Relaxed structures: Fdd2 Au2O3(010) on I41/amd TiO2(101)

1 cell of Au2O3(010) on 1 of TiO2(101), with [001] along [010]; the film is strained by −1.6% and −2.9% in the plane and +2.1% along its normal. The learned potential PET-MAD placed the film on the substrate, for up to three pairs of terminations. DFT then relaxed up to 6 Å on each side of the interface, with the rest of the substrate held and the rest of the film rigid, and the same atoms of each slab alone.

The interface (14 Au, 45 O and 12 Ti atoms), relaxed in r2SCAN+rVV10:
71
Lattice="3.7853 0 0 -1.8927 5.1208 0 0 0 56" pbc="T T F"
O -0.004 0.949 6.58
O 1.89 3.062 7.212
Ti -0.004 2.561 7.434
O -0.003 4.516 7.984
Ti 1.884 4.893 8.002
O -0.002 1.625 8.943
O 1.891 4.502 10.041
Ti 0.004 1.137 10.838
O 1.893 1.54 10.964
O 0 3.019 11.519
Ti 1.893 3.386 11.665
O 0 0.108 12.399
O 1.893 3.053 13.57
Ti 1.893 4.897 14.303
O 1.893 0.143 14.449
O 0 1.62 15.037
Ti 1.893 1.986 15.183
O 1.893 3.83 15.916
O 1.893 1.654 17.087
Ti 1.893 3.498 17.82
O 0 3.865 17.966
O 0 0.221 18.554
Ti 1.893 0.588 18.7
O 1.893 2.431 19.433
O 1.893 0.255 20.605
Ti 1.893 2.099 21.338
O -0.008 2.472 21.491
O 1.89 3.938 22.084
Ti -0.004 4.302 22.231
O 1.839 1.034 22.932
O 0.041 4.013 24.148
Ti 1.849 0.761 24.816
O -0.055 1.172 24.939
O 1.872 2.579 25.641
Ti -0.044 2.967 25.802
O -0.28 4.798 26.427
O 0.209 2.167 27.616
Au 1.636 0.747 28.123
O 0.978 4.51 28.775
Au -0.317 3.138 29.3
O 2.026 1.76 29.8
O -0.783 4.298 30.896
Au 2.517 0.579 31.376
O -0.003 1.936 31.979
Au 2.521 3.299 32.57
O 1.106 4.693 33.039
O 2.05 2.134 34.163
Au 3.466 0.727 34.639
O -0.943 4.49 35.237
Au 1.573 3.132 35.843
O 0.161 1.721 36.319
O 1.107 4.28 37.446
Au 0.625 0.568 37.923
O 1.897 1.923 38.527
Au 0.625 3.282 39.124
O -0.787 4.693 39.604
O 0.158 2.134 40.728
Au 1.573 0.727 41.203
O 0.95 4.49 41.802
Au -0.32 3.132 42.408
O 2.053 1.721 42.884
O -0.786 4.28 44.01
Au 2.517 0.552 44.489
O -0.006 1.917 45.074
Au 2.498 3.268 45.678
O 1.081 4.66 46.167
O 1.921 2.095 47.182
Au 3.263 0.74 47.828
O -1.243 4.473 48.607
Au 1.147 3.133 48.902
O -0.292 1.899 49.391

The slab of I41/amd TiO2(101) alone (24 O and 12 Ti atoms), relaxed in r2SCAN+rVV10:
36
Lattice="3.7853 0 0 -1.8927 5.1208 0 0 0 33.6" pbc="T T F"
O -0.004 0.949 6.88
O 1.89 3.062 7.513
Ti -0.004 2.561 7.735
O -0.003 4.516 8.284
Ti 1.884 4.893 8.302
O -0.002 1.625 9.244
O 1.891 4.502 10.341
Ti 0.004 1.137 11.138
O 1.893 1.54 11.264
O 0 3.019 11.82
Ti 1.893 3.386 11.966
O 0 0.108 12.699
O 1.893 3.053 13.87
Ti 1.893 4.897 14.604
O 1.893 0.143 14.75
O 0 1.62 15.337
Ti 1.893 1.986 15.483
O 1.893 3.83 16.216
O 1.893 1.654 17.388
Ti 1.893 3.498 18.121
O 0 3.865 18.267
O 0 0.221 18.854
Ti 1.893 0.588 19
O 1.893 2.431 19.734
O 1.893 0.255 20.905
Ti 1.893 2.099 21.638
O 0 2.452 21.762
O 1.893 3.936 22.348
Ti 0 4.345 22.468
O 1.893 0.978 23.265
O 0.001 3.85 24.364
Ti 1.895 0.596 25.295
O 0.001 0.969 25.323
Ti 0.001 2.93 25.884
O 1.894 2.416 26.087
O 0.001 4.536 26.725

The strained slab of Fdd2 Au2O3(010) alone (14 Au and 21 O atoms), relaxed in r2SCAN+rVV10:
35
Lattice="3.7853 0 0 -1.8927 5.1208 0 0 0 35.84" pbc="T T F"
O -0.238 1.952 7.083
Au 1.193 0.683 7.561
O 0.687 4.472 7.961
Au -0.518 3.073 8.642
O 1.907 1.753 9.268
O -0.834 4.281 10.283
Au 2.459 0.554 10.776
O -0.053 1.904 11.383
Au 2.483 3.281 11.961
O 1.079 4.673 12.433
O 2.023 2.114 13.558
Au 3.439 0.707 14.033
O -0.97 4.47 14.631
Au 1.546 3.112 15.237
O 0.134 1.701 15.713
O 1.08 4.26 16.84
Au 0.598 0.547 17.317
O 1.87 1.903 17.921
Au 0.598 3.262 18.519
O -0.814 4.673 18.998
O 0.131 2.114 20.122
Au 1.546 0.707 20.597
O 0.923 4.47 21.196
Au -0.347 3.112 21.802
O 2.026 1.701 22.278
O -0.813 4.26 23.404
Au 2.49 0.531 23.883
O -0.033 1.897 24.468
Au 2.47 3.248 25.072
O 1.054 4.64 25.561
O 1.894 2.075 26.576
Au 3.236 0.719 27.223
O -1.27 4.452 28.001
Au 1.12 3.113 28.296
O -0.32 1.878 28.785
